Relaxed structures from a DFT study of an O vacancy in amorphous In-Ga-Zn oxide (In:Ga:Zn = 1:4:1)

They can include metastable forms and reference structures, such as a clean host or a free molecule. Learned potentials proposed many of the starting structures, and made any amorphous part.

A periodic cell (Ga48In12O101Zn12, charge +2), relaxed in r2SCAN:
173
Lattice="13.0809 0 0 0 13.0809 0 0 0 13.0809" pbc="T T T"
O 4.295 8.467 0.15
Ga 1.314 11.093 0.163
O 9.119 1.903 0.38
O 12.781 1.703 0.53
O 9.381 8.788 0.614
O 2.047 12.703 0.648
O 1.396 7.045 0.755
O 3.376 3.852 1.183
Ga 4.957 4.785 1.194
O 4.529 11.197 1.23
Ga 11.321 12.07 1.179
O 7.704 12.923 1.164
O 9.338 5.095 1.304
Zn 6.441 11.432 1.341
O 11.847 8.08 1.424
O 6.456 3.871 1.541
In 6.636 1.759 1.575
O 12.579 5.495 1.577
Ga 4.946 7.998 1.776
O 6.763 8.312 1.797
O 1.573 10.308 1.865
Ga 9.86 1.932 2.07
Ga 10.428 9.038 2.128
Ga 12.895 2.225 2.245
Ga 10.961 4.935 2.186
O 10.498 0.212 2.299
O 4.582 6.247 2.288
Ga 0.335 7.134 2.264
O 11.228 3.081 2.443
O 11.278 10.663 2.371
Ga 2.009 13.069 2.437
Ga 3.358 10.519 2.461
O 3.324 1.27 2.606
Zn 7.917 4.468 2.602
Ga 2.859 3.028 2.724
Zn 8.784 12.394 2.715
O 0.285 0.454 2.96
O 8.352 2.456 2.966
O 1.066 3.258 3.064
Zn 13.077 10.113 3.102
O 7.398 10.843 3.145
O 4.183 9.023 3.157
Ga 7.519 8.97 3.288
O 6.035 0.932 3.405
O 9.308 8.617 3.51
O 1.73 6.237 3.556
O 3.102 11.997 3.583
O 0.104 8.261 3.723
Ga 3.514 5.747 3.76
O 10.743 5.695 3.848
Ga 4.429 0.256 3.961
O 7.774 5.755 3.989
O 3.64 3.917 4.139
Zn 9.3 6.897 4.38
Zn 0.782 4.573 4.518
Zn 7.417 1.784 4.613
O 8.589 12.703 4.622
O 13.035 11.227 4.707
Ga 12.949 13.062 4.721
O 6.681 8.722 4.936
Ga 7.241 11.445 4.923
O 6.308 3.378 5.018
Ga 1.096 7.54 5.116
O 4.445 6.492 5.161
In 4.551 8.61 5.206
O 12.277 3.613 5.263
O 5.6 12.157 5.278
O 11.456 0.806 5.394
Ga 10.908 4.769 5.432
O 3.759 1.188 5.466
Ga 7.385 4.796 5.469
Ga 4.665 2.859 5.72
O 2.551 8.569 5.691
Ga 9.769 0.385 5.823
O 0.992 0.956 5.817
O 1.029 5.896 5.979
O 9.167 4.408 6.112
O 8.597 1.73 6.22
O 9.017 7.463 6.27
Ga 0.432 10.448 6.3
Ga 7.677 8.706 6.534
O 7.92 10.572 6.457
Ga 2.481 0.321 6.728
O 11.51 5.99 6.686
O 0.289 8.624 6.71
O 1.923 11.476 6.693
In 12.583 2.217 6.806
Ga 4.622 5.694 6.807
O 3.853 4.023 6.943
O 6.478 5.509 6.903
Ga 5.475 13.028 6.895
O 4.835 9.703 7.001
O 5.608 1.772 7.125
Ga 9.181 3.052 7.405
O 9.907 12.542 7.434
Ga 3.417 10.764 7.501
Ga 0.147 5.582 7.594
Ga 10.22 6.897 7.586
Zn 2.181 8.064 7.57
O 12.244 10.765 7.609
O 3.953 12.501 7.697
O 0.577 3.777 7.863
Ga 8.37 11.666 7.905
O 10.829 2.665 8.064
O 4.106 6.917 8.058
O 6.972 12.857 8.091
O 7.05 8.17 8.187
O 12.586 0.632 8.282
Ga 11.519 12.206 8.319
O 2.213 1.326 8.353
In 2.51 3.373 8.438
Zn 12.265 8.987 8.386
Ga 6.775 1.64 8.536
In 7.437 6.145 8.61
O 1.609 6.54 8.644
O 10.426 8.422 8.609
O 7.885 3.087 8.694
O 9.423 5.731 8.797
O 2.849 9.572 8.84
In 5.101 8.7 8.919
O 12.274 6.223 9.139
O 8.724 10.738 9.404
Ga 0.999 0.48 9.495
Ga 3.245 6.301 9.734
In 11.222 1.652 9.911
O 0.347 8.894 9.945
O 3.329 4.446 9.974
Ga 9.511 9.145 10.011
O 6.389 5.377 10.137
O 1.143 11.891 10.106
O 11.205 12.421 10.104
O 5.997 1.887 10.199
Ga 0.513 7.059 10.225
Ga 1.658 10.183 10.168
O 5.332 10.209 10.296
In 10.854 5.407 10.377
Zn 6.897 3.573 10.5
O 0.116 1.648 10.627
O 4.583 7.424 10.557
In 7.215 10.739 10.877
O 9.441 1.316 10.993
O 8.093 8.779 11.106
O 11.041 3.528 11.152
O 2.076 6.719 11.191
O 10.92 9.585 11.187
Ga 5.78 0.581 11.493
Ga 5.726 6.39 11.523
Ga 11.324 11.35 11.533
O 7.376 12.718 11.469
O 4.414 12.452 11.643
O 12.455 6.593 11.742
O 9.789 6.512 11.777
Ga 9.524 2.882 11.948
O 8.175 4.09 11.862
O 2.521 1.967 11.97
O 2.245 10.023 11.995
In 3.126 3.931 12.054
Ga 0.703 2.28 12.244
O 1.022 4.154 12.292
In 4.491 10.426 12.274
Ga 8.785 0.216 12.524
O 4.731 5.196 12.487
Zn 2.597 7.909 12.611
In 11.058 7.982 12.57
Ga 8.542 5.633 12.787
O 7.073 6.785 12.753
O 10.113 12.034 12.811
Zn 3.522 0.598 12.905
O 6.7 10.206 12.886
Ga 0.428 5.695 13.005
Ga 7.656 8.601 13.046
O 12.589 11.423 12.963
O 5.367 1.502 13.05

A periodic cell (Ga48In12O101Zn12, charge +2), relaxed in HSE06:
173
Lattice="13.0809 0 0 0 13.0809 0 0 0 13.0809" pbc="T T T"
O 4.272 8.478 0.156
Ga 1.317 11.108 0.169
O 9.167 1.884 0.364
O 12.811 1.737 0.537
O 9.378 8.777 0.612
O 2.06 12.711 0.649
O 1.382 7.041 0.76
O 3.368 3.855 1.183
Ga 4.946 4.783 1.199
O 4.535 11.183 1.217
Ga 11.307 12.047 1.176
O 7.707 12.93 1.161
O 9.334 5.094 1.316
Zn 6.449 11.424 1.33
O 11.832 8.069 1.419
In 6.618 1.749 1.582
O 6.429 3.853 1.564
O 12.561 5.5 1.58
Ga 4.936 8.002 1.773
O 6.751 8.306 1.792
O 1.578 10.328 1.866
Ga 9.87 1.92 2.06
Ga 10.419 9.023 2.127
Ga 10.952 4.928 2.201
O 10.503 0.2 2.288
Ga 12.905 2.241 2.25
O 4.571 6.251 2.283
Ga 0.325 7.131 2.264
Ga 2.026 0.009 2.431
O 11.227 3.075 2.443
O 11.272 10.644 2.361
Ga 3.365 10.528 2.453
O 3.323 1.294 2.635
Zn 7.907 4.458 2.597
Ga 2.858 3.048 2.734
Zn 8.778 12.397 2.711
O 8.352 2.436 2.939
O 0.312 0.483 2.97
O 1.068 3.276 3.074
Zn 13.076 10.114 3.103
O 7.386 10.836 3.148
O 4.185 9.033 3.155
Ga 7.503 8.968 3.283
O 6.036 0.925 3.404
O 9.287 8.601 3.495
O 1.73 6.249 3.567
O 3.121 12.012 3.563
O 0.1 8.26 3.715
Ga 3.513 5.758 3.763
O 10.73 5.679 3.865
Ga 4.429 0.271 3.969
O 7.773 5.728 4.005
O 3.642 3.936 4.141
Zn 9.286 6.891 4.382
Zn 0.775 4.575 4.535
Zn 7.422 1.79 4.598
O 8.613 12.668 4.619
O 13.047 11.244 4.699
Ga 12.966 13.076 4.719
O 6.668 8.722 4.932
Ga 7.243 11.444 4.92
O 6.31 3.365 5.046
Ga 1.093 7.545 5.106
O 4.441 6.501 5.166
In 4.54 8.611 5.2
O 12.266 3.616 5.286
O 5.616 12.173 5.284
O 11.468 0.794 5.403
O 3.767 1.19 5.481
Ga 7.383 4.786 5.488
Ga 10.9 4.771 5.454
O 2.549 8.56 5.682
Ga 9.783 0.363 5.812
O 0.994 0.961 5.835
Ga 4.673 2.853 5.75
O 0.996 5.913 5.979
O 9.162 4.393 6.131
O 8.616 1.712 6.191
O 9.006 7.474 6.274
Ga 0.435 10.466 6.291
Ga 7.658 8.706 6.528
O 7.909 10.567 6.457
Ga 2.483 0.326 6.739
O 11.491 5.989 6.71
O 0.292 8.648 6.696
O 1.932 11.481 6.679
In 12.584 2.219 6.811
Ga 4.617 5.699 6.807
O 6.47 5.502 6.913
Ga 5.474 13.027 6.901
O 3.852 4.026 6.952
O 4.813 9.691 6.998
O 5.602 1.764 7.149
Ga 9.182 3.015 7.394
O 9.908 12.525 7.426
Ga 3.413 10.767 7.501
Ga 0.142 5.585 7.603
Ga 10.205 6.915 7.59
Zn 2.171 8.072 7.564
O 12.253 10.788 7.598
O 3.952 12.499 7.696
O 0.586 3.781 7.854
Ga 8.369 11.659 7.9
O 10.828 2.641 8.058
O 4.091 6.916 8.056
O 6.975 12.852 8.084
O 7.018 8.162 8.171
O 12.586 0.642 8.29
Ga 11.521 12.218 8.315
O 2.215 1.336 8.362
In 2.507 3.378 8.438
Zn 12.27 9.009 8.365
Ga 6.769 1.619 8.552
In 7.423 6.158 8.608
O 1.596 6.551 8.64
O 10.436 8.435 8.61
O 7.9 3.044 8.69
O 9.404 5.778 8.817
O 2.845 9.583 8.839
In 5.085 8.697 8.916
O 12.276 6.209 9.155
O 8.708 10.733 9.4
Ga 0.997 0.49 9.499
Ga 3.233 6.308 9.73
In 11.228 1.658 9.907
O 0.346 8.906 9.931
O 3.301 4.455 9.974
Ga 9.528 9.163 10.013
O 6.418 5.362 10.137
O 1.167 11.903 10.093
O 11.221 12.413 10.101
O 6.02 1.872 10.217
Ga 0.506 7.073 10.223
Ga 1.655 10.191 10.168
O 5.341 10.179 10.308
In 10.844 5.417 10.37
Zn 6.934 3.562 10.491
O 4.605 7.396 10.539
O 0.109 1.65 10.633
In 7.214 10.722 10.878
O 9.46 1.308 10.987
O 11.031 3.538 11.123
O 8.117 8.786 11.107
O 2.075 6.755 11.176
O 10.928 9.586 11.198
Ga 5.801 0.564 11.503
Ga 5.733 6.363 11.515
Ga 11.334 11.351 11.534
O 7.391 12.697 11.472
O 4.432 12.439 11.632
O 12.457 6.615 11.746
O 9.809 6.493 11.796
Ga 9.541 2.872 11.94
O 8.188 4.071 11.882
O 2.521 1.994 11.959
O 2.237 10.041 11.995
In 3.117 3.949 12.054
Ga 0.706 2.303 12.236
O 1.024 4.175 12.292
In 4.492 10.42 12.273
Ga 8.799 0.211 12.517
O 4.736 5.182 12.488
Zn 2.571 7.924 12.62
In 11.052 7.982 12.572
O 7.085 6.779 12.735
Ga 8.55 5.622 12.791
O 10.115 12.023 12.804
Zn 3.515 0.598 12.856
O 6.701 10.191 12.879
Ga 0.407 5.703 13.009
Ga 7.66 8.591 13.039
O 12.592 11.438 12.966
O 5.378 1.471 13.057

A periodic cell (Ga48In12O101Zn12, charge +2), relaxed in r2SCAN:
173
Lattice="13.0809 0 0 0 13.0809 0 0 0 13.0809" pbc="T T T"
O 5.397 1.394 0.148
O 4.336 8.521 0.062
Ga 1.289 10.935 0.248
Zn 3.699 0.412 0.374
O 9.337 1.93 0.46
O 9.332 8.605 0.514
O 1.34 7.113 0.597
O 1.942 12.618 0.6
O 3.297 3.889 0.979
Ga 4.974 4.684 1.021
O 4.554 11.458 1.178
O 7.907 12.918 1.234
O 9.33 5.165 1.292
O 11.857 8.383 1.339
Ga 11.458 11.953 1.267
O 0.564 1.843 1.446
Zn 6.508 11.519 1.387
O 6.488 3.826 1.469
O 12.498 5.674 1.507
In 6.785 1.73 1.617
Ga 4.971 8.04 1.688
O 6.783 8.338 1.761
O 1.792 9.975 1.765
O 4.738 6.241 2.048
Ga 0.274 7.331 2.076
Ga 10.259 9.025 2.062
Ga 9.98 1.902 2.198
Ga 10.941 5.013 2.187
Ga 1.498 0.233 2.329
O 10.388 10.819 2.28
O 3.159 1.29 2.414
O 11.305 3.178 2.433
Ga 3.411 10.667 2.406
O 12.998 11.977 2.385
Ga 2.782 3.091 2.54
O 10.754 0.27 2.567
Zn 7.91 4.468 2.559
Zn 8.982 12.114 2.745
O 8.41 2.456 2.988
Ga 12.94 2.583 3.128
O 4.305 9.157 3.065
Zn 0.417 10.123 3.194
O 7.224 10.859 3.212
O 5.975 0.837 3.31
O 2.092 6.523 3.291
Ga 7.44 9.008 3.307
O 1.301 3.651 3.487
Ga 3.723 5.795 3.54
O 9.206 8.525 3.471
O 2.92 12.079 3.475
O 4.017 3.956 3.692
O 0.135 8.231 3.676
Ga 4.256 0.309 3.787
O 0.484 0.963 3.868
O 10.699 5.68 3.876
O 7.786 5.591 4.065
Ga 12.304 12.678 4.065
Zn 9.211 6.854 4.398
Zn 7.44 1.615 4.549
O 8.46 12.74 4.587
Ga 1.409 7.388 4.743
O 12.786 10.972 4.792
O 6.631 8.677 4.941
Ga 7.005 11.58 4.943
O 4.487 6.586 5.022
In 4.503 8.69 5.107
O 6.447 3.174 5.204
O 12.185 3.386 5.168
O 3.945 1.371 5.301
Ga 4.625 3.08 5.261
O 5.348 12.225 5.316
O 11.427 0.461 5.45
Zn 1.206 4.122 5.384
Ga 10.959 4.718 5.413
Ga 7.529 4.613 5.56
O 2.448 8.651 5.634
Ga 9.677 0.289 5.837
O 1.064 5.986 5.91
O 8.692 1.757 6.162
O 9.292 4.332 6.253
O 8.932 7.494 6.276
Ga 0.057 10.216 6.418
O 7.774 10.659 6.434
O 3.812 4.18 6.531
Ga 7.618 8.784 6.519
O 11.462 6.077 6.591
Ga 4.825 0.29 6.717
In 12.542 1.949 6.69
Ga 4.711 5.771 6.655
O 1.285 2.941 6.91
O 6.534 5.486 6.855
O 4.736 9.697 6.94
O 0.152 8.435 7.107
O 1.499 11.137 7.136
Ga 0.056 6.509 7.371
Ga 3.293 10.707 7.38
Ga 9.268 2.884 7.508
Zn 2.278 8.129 7.518
O 9.758 12.594 7.517
Ga 10.137 6.901 7.55
O 11.809 10.573 7.646
O 4.95 1.911 7.658
O 3.526 12.486 7.677
O 12.918 0.268 7.889
O 4.129 6.916 7.948
Ga 8.12 11.799 7.892
O 6.718 12.998 7.896
In 3.033 2.921 8.119
O 10.964 2.384 8.16
O 7.003 8.227 8.18
Ga 11.452 12.221 8.209
Ga 1.633 12.776 8.198
In 7.446 6.205 8.549
Ga 6.518 1.627 8.597
O 1.635 6.667 8.633
O 7.835 2.936 8.651
O 10.285 8.35 8.682
O 9.424 5.665 8.751
Zn 12.1 9.051 8.797
In 5.064 8.741 8.936
O 2.923 9.528 8.876
O 2.159 1.294 9.11
O 12.289 6.37 9.083
O 8.555 10.826 9.367
Ga 3.261 6.178 9.575
O 3.276 4.306 9.731
Ga 9.324 9.205 9.952
O 1.522 11.999 9.988
O 11.39 12.458 10.032
In 11.422 1.561 10.145
O 6.471 5.353 10.067
Ga 0.59 7.055 10.239
O 0.391 8.939 10.153
Ga 1.775 10.171 10.209
O 5.983 1.961 10.348
In 10.882 5.445 10.318
O 5.288 10.265 10.32
Zn 7.058 3.572 10.464
O 4.551 7.334 10.471
Ga 1.852 0.632 10.796
In 7.156 10.836 10.928
O 9.524 1.325 11.065
O 11.132 3.55 11.124
O 7.952 8.832 11.082
O 10.807 9.663 11.058
O 2.128 6.481 11.177
O 0.082 1.256 11.353
Ga 5.738 6.33 11.432
Ga 11.355 11.385 11.505
Ga 5.709 0.636 11.584
O 4.238 12.595 11.63
O 7.351 12.798 11.579
O 9.809 6.557 11.696
O 12.456 6.581 11.682
In 3.037 3.94 11.829
O 8.282 4.11 11.86
Ga 9.626 2.909 11.997
O 2.313 10.023 11.993
O 2.534 1.831 12.083
O 4.774 5.034 12.296
In 4.463 10.525 12.278
O 0.956 4.059 12.366
Zn 2.694 7.823 12.516
In 11.076 8.065 12.468
Ga 8.856 0.253 12.594
O 7.041 6.769 12.692
Ga 0.759 2.248 12.779
Ga 8.578 5.702 12.752
O 10.334 12.235 12.815
O 6.681 10.271 12.931
O 12.582 11.102 12.896
Ga 0.413 5.683 12.964
Ga 7.582 8.606 13.015

A periodic cell (Ga48In12O101Zn12, charge +2), relaxed in HSE06:
173
Lattice="13.0809 0 0 0 13.0809 0 0 0 13.0809" pbc="T T T"
O 4.314 8.512 0.078
O 5.408 1.376 0.153
Ga 1.301 10.947 0.248
Zn 3.724 0.358 0.339
O 9.4 1.921 0.46
O 9.318 8.595 0.507
O 1.32 7.103 0.615
O 1.969 12.614 0.615
O 3.309 3.856 0.982
Ga 4.969 4.671 1.025
O 4.565 11.431 1.18
O 7.909 12.935 1.233
O 9.321 5.16 1.311
O 11.825 8.4 1.32
Ga 11.468 11.959 1.267
O 0.543 1.808 1.392
Zn 6.521 11.512 1.375
O 6.471 3.808 1.491
O 12.454 5.685 1.485
In 6.764 1.722 1.636
Ga 4.965 8.027 1.693
O 6.77 8.342 1.757
O 1.8 9.986 1.76
Ga 0.202 7.346 2.041
Ga 10.23 9.037 2.047
O 4.758 6.226 2.056
Ga 9.987 1.895 2.205
Ga 10.928 5.004 2.211
Ga 1.528 0.213 2.334
O 10.379 10.825 2.255
O 3.153 1.295 2.445
Ga 3.421 10.658 2.406
O 13.002 11.967 2.381
O 11.308 3.173 2.459
O 10.765 0.267 2.572
Ga 2.799 3.094 2.561
Zn 7.897 4.461 2.571
Zn 8.985 12.12 2.743
O 8.408 2.441 2.972
Ga 12.966 2.548 3.033
O 4.301 9.144 3.07
Zn 0.427 10.115 3.192
O 7.225 10.861 3.21
O 5.972 0.839 3.324
O 2.143 6.476 3.319
Ga 7.424 9.012 3.302
O 1.282 3.633 3.462
O 9.188 8.523 3.452
O 2.938 12.075 3.468
Ga 3.772 5.783 3.569
O 0.158 8.211 3.648
O 4.025 3.943 3.717
Ga 4.255 0.314 3.803
O 0.489 0.957 3.83
O 10.689 5.674 3.895
O 7.795 5.575 4.088
Ga 12.317 12.676 4.058
Zn 9.204 6.864 4.403
Zn 7.452 1.622 4.551
O 8.472 12.725 4.589
Ga 1.421 7.358 4.721
O 12.79 10.968 4.784
O 6.619 8.7 4.937
Ga 7.008 11.58 4.94
O 4.537 6.579 5.042
In 4.495 8.674 5.105
O 6.458 3.172 5.231
O 3.961 1.368 5.319
Ga 4.639 3.074 5.285
O 12.165 3.422 5.251
O 5.362 12.233 5.326
O 11.446 0.461 5.441
Zn 1.125 4.124 5.364
Ga 10.943 4.742 5.452
Ga 7.53 4.615 5.588
O 2.45 8.618 5.621
Ga 9.699 0.276 5.822
O 1.025 5.99 5.907
O 8.727 1.75 6.138
O 9.285 4.332 6.288
O 8.922 7.526 6.277
Ga 0.066 10.228 6.411
O 7.765 10.664 6.437
Ga 7.594 8.794 6.519
O 3.848 4.177 6.556
O 11.435 6.123 6.604
Ga 4.833 0.288 6.729
In 12.547 1.959 6.705
Ga 4.724 5.771 6.68
O 1.292 2.94 6.892
O 6.542 5.484 6.885
O 4.719 9.669 6.937
O 0.154 8.452 7.105
O 1.521 11.14 7.103
Ga 0.038 6.533 7.369
Ga 3.304 10.703 7.384
Ga 9.268 2.857 7.5
Zn 2.275 8.123 7.511
O 9.765 12.583 7.5
Ga 10.12 6.952 7.559
O 11.833 10.598 7.641
O 4.938 1.902 7.682
O 3.536 12.476 7.678
O 12.929 0.26 7.857
Ga 8.122 11.807 7.884
O 6.725 13.006 7.892
O 4.108 6.908 7.959
In 3.02 2.938 8.108
O 10.957 2.36 8.166
O 6.972 8.218 8.17
Ga 11.46 12.237 8.204
Ga 1.642 12.77 8.165
Ga 6.508 1.622 8.608
O 7.845 2.906 8.648
In 7.438 6.22 8.567
O 1.615 6.672 8.631
O 10.286 8.399 8.682
O 9.414 5.733 8.772
Zn 12.11 9.069 8.779
In 5.046 8.722 8.938
O 2.918 9.538 8.874
O 2.144 1.3 9.059
O 12.276 6.393 9.088
O 8.533 10.843 9.367
Ga 3.234 6.178 9.585
O 3.245 4.306 9.742
Ga 9.337 9.25 9.957
O 1.519 12.018 9.967
O 11.389 12.476 10.026
In 11.374 1.577 10.139
O 6.495 5.338 10.076
O 0.392 8.965 10.145
Ga 0.578 7.084 10.233
Ga 1.778 10.191 10.207
In 10.877 5.466 10.311
O 5.294 10.217 10.332
O 6.012 1.942 10.365
Zn 7.092 3.557 10.461
O 4.562 7.3 10.46
Ga 1.766 0.679 10.729
In 7.142 10.829 10.925
O 9.51 1.346 11.073
O 11.108 3.573 11.103
O 7.975 8.849 11.081
O 10.808 9.684 11.08
O 2.11 6.521 11.17
O 0.044 1.304 11.316
Ga 5.735 6.3 11.43
Ga 11.369 11.404 11.505
Ga 5.757 0.618 11.599
O 4.329 12.542 11.649
O 7.388 12.774 11.589
O 9.819 6.534 11.721
O 12.451 6.606 11.683
In 3.047 3.913 11.831
O 8.275 4.098 11.896
O 2.505 1.82 12.029
Ga 9.634 2.922 12.014
O 2.317 10.042 11.986
O 4.764 5.018 12.301
In 4.476 10.493 12.285
O 0.975 4.072 12.377
Zn 2.663 7.833 12.536
In 11.05 8.067 12.459
Ga 8.875 0.258 12.603
Ga 0.755 2.26 12.749
O 7.043 6.767 12.676
Ga 8.576 5.696 12.768
O 10.356 12.253 12.815
O 6.679 10.258 12.922
O 12.603 11.137 12.887
Ga 0.398 5.691 12.955
Ga 7.575 8.599 13.003

A periodic cell (Ga48In12O101Zn12), relaxed in r2SCAN:
173
Lattice="13.0809 0 0 0 13.0809 0 0 0 13.0809" pbc="T T T"
O 4.402 8.406 0.128
O 9.328 1.726 0.165
Ga 1.252 10.981 0.228
O 2.161 12.582 0.551
O 12.935 1.796 0.731
O 9.324 8.58 0.673
O 1.447 7.144 0.777
O 3.348 3.722 1.057
Ga 4.88 4.739 1.106
O 4.643 11.234 1.223
O 9.293 5.111 1.331
O 7.833 12.801 1.344
O 6.418 3.887 1.47
O 12.484 5.746 1.505
O 11.891 8.468 1.462
Zn 6.526 11.32 1.483
Ga 11.363 12.137 1.517
In 6.644 1.765 1.599
O 13.055 11.564 1.624
O 1.879 9.895 1.687
Ga 4.945 7.954 1.789
O 6.765 8.224 1.831
Ga 9.861 1.999 1.963
Ga 10.939 5.033 2.171
O 4.515 6.198 2.215
Ga 0.338 7.3 2.245
Ga 10.277 9.079 2.186
Ga 1.821 13.053 2.281
O 11.184 3.193 2.424
Ga 3.456 10.51 2.401
O 10.353 10.87 2.437
O 10.526 0.391 2.458
O 3.22 1.247 2.457
Ga 12.849 2.317 2.454
Ga 2.811 3.01 2.649
Zn 7.832 4.523 2.572
O 8.313 2.478 2.815
Zn 8.946 12.128 2.897
Zn 0.326 10.162 2.991
O 1.071 3.447 3.069
O 0.41 0.713 3.245
O 4.289 9.038 3.183
O 6.007 0.848 3.32
O 7.231 10.744 3.3
Ga 7.425 8.885 3.387
O 2.979 11.988 3.441
O 1.731 6.338 3.567
O 9.22 8.533 3.58
Ga 3.487 5.773 3.726
O 0.12 8.359 3.749
Ga 4.319 0.259 3.793
O 10.765 5.712 3.885
O 3.713 3.933 3.982
O 7.759 5.723 4.024
Zn 7.438 1.692 4.519
Zn 9.282 6.85 4.469
Zn 0.77 4.594 4.584
O 0.033 11.201 4.656
O 8.437 12.729 4.675
Ga 0.025 13.036 4.896
O 6.375 3.309 5
O 6.62 8.54 5.024
Ga 7.039 11.501 5.007
O 4.405 6.526 5.127
Ga 1.098 7.537 5.119
O 12.258 3.523 5.238
O 3.895 1.286 5.273
In 4.49 8.647 5.253
O 5.367 12.159 5.257
Ga 10.931 4.731 5.441
O 11.499 0.651 5.491
Ga 7.404 4.743 5.498
Ga 4.644 2.953 5.56
Ga 9.754 0.353 5.797
O 2.487 8.607 5.756
O 8.718 1.826 6.047
O 0.999 5.892 5.978
O 1.047 0.795 6.193
O 9.185 4.46 6.161
Ga 0.21 10.317 6.25
O 8.999 7.41 6.362
O 7.814 10.54 6.442
Ga 4.847 0.227 6.649
Ga 7.648 8.669 6.576
O 11.512 5.92 6.742
O 0.157 8.523 6.712
O 3.774 4.119 6.757
Ga 4.613 5.755 6.781
In 12.574 2.178 6.869
O 6.457 5.467 6.907
O 4.75 9.73 7.048
O 1.574 11.211 7.081
O 5.32 1.906 7.252
Ga 9.223 3.017 7.377
O 11.863 10.673 7.402
O 9.726 12.599 7.457
Ga 0.155 5.578 7.63
Ga 3.309 10.737 7.605
Ga 10.199 6.775 7.659
Zn 2.054 8.222 7.669
O 3.621 12.526 7.721
O 0.611 3.782 7.804
Ga 1.67 13.01 7.79
Ga 8.179 11.682 7.887
O 6.794 12.862 7.941
O 10.866 2.705 8.076
O 4.083 6.908 8.072
O 6.993 8.123 8.213
Ga 11.382 12.175 8.22
O 12.522 0.533 8.296
In 2.578 3.383 8.293
Ga 6.653 1.555 8.443
Zn 12.138 9.015 8.376
O 7.859 2.956 8.574
In 7.427 6.119 8.619
O 1.562 6.604 8.636
O 10.385 8.293 8.696
O 2.132 1.477 8.781
O 9.416 5.625 8.896
In 5.04 8.698 8.96
O 2.832 9.57 8.996
O 12.287 6.122 9.229
O 8.592 10.647 9.325
Ga 3.194 6.306 9.747
O 1.568 12.204 9.74
O 0.31 9.002 9.836
In 11.265 1.432 9.854
O 3.232 4.447 9.933
Ga 9.411 9.084 10.013
O 10.994 12.303 10.027
O 6.173 1.823 10.227
O 6.48 5.251 10.162
Ga 0.484 7.176 10.206
O 5.407 10.157 10.341
Ga 1.505 10.405 10.346
Zn 7.165 3.482 10.417
Ga 1.659 0.856 10.477
In 10.894 5.377 10.524
O 4.611 7.328 10.553
O 0.037 1.692 10.889
In 7.256 10.736 10.939
O 8.009 8.7 11.117
O 2.03 6.803 11.191
O 10.742 9.586 11.228
Ga 6.019 0.559 11.526
Ga 5.724 6.258 11.503
Ga 11.45 11.281 11.453
O 7.719 12.752 11.511
O 2.771 1.691 11.687
Ga 9.868 2.646 11.692
O 8.559 3.973 11.675
O 4.7 12.402 11.65
O 9.809 6.537 11.813
O 12.476 6.756 11.767
O 0.118 10.997 11.834
O 11.364 3.815 11.922
In 3.076 3.721 11.954
O 2.447 10.024 11.966
Ga 12.946 2.814 12.336
O 1.053 4.239 12.343
In 4.561 10.386 12.293
O 4.656 5.075 12.395
Zn 2.62 8.039 12.588
In 11.045 8.045 12.633
Ga 8.608 5.511 12.736
O 7.082 6.622 12.743
O 10.537 12.13 12.884
Ga 8.886 12.996 12.913
Zn 3.701 0.456 12.96
Ga 0.5 5.853 12.971
O 6.822 10.189 12.954
O 5.486 1.447 13.057
Ga 7.623 8.473 13.057
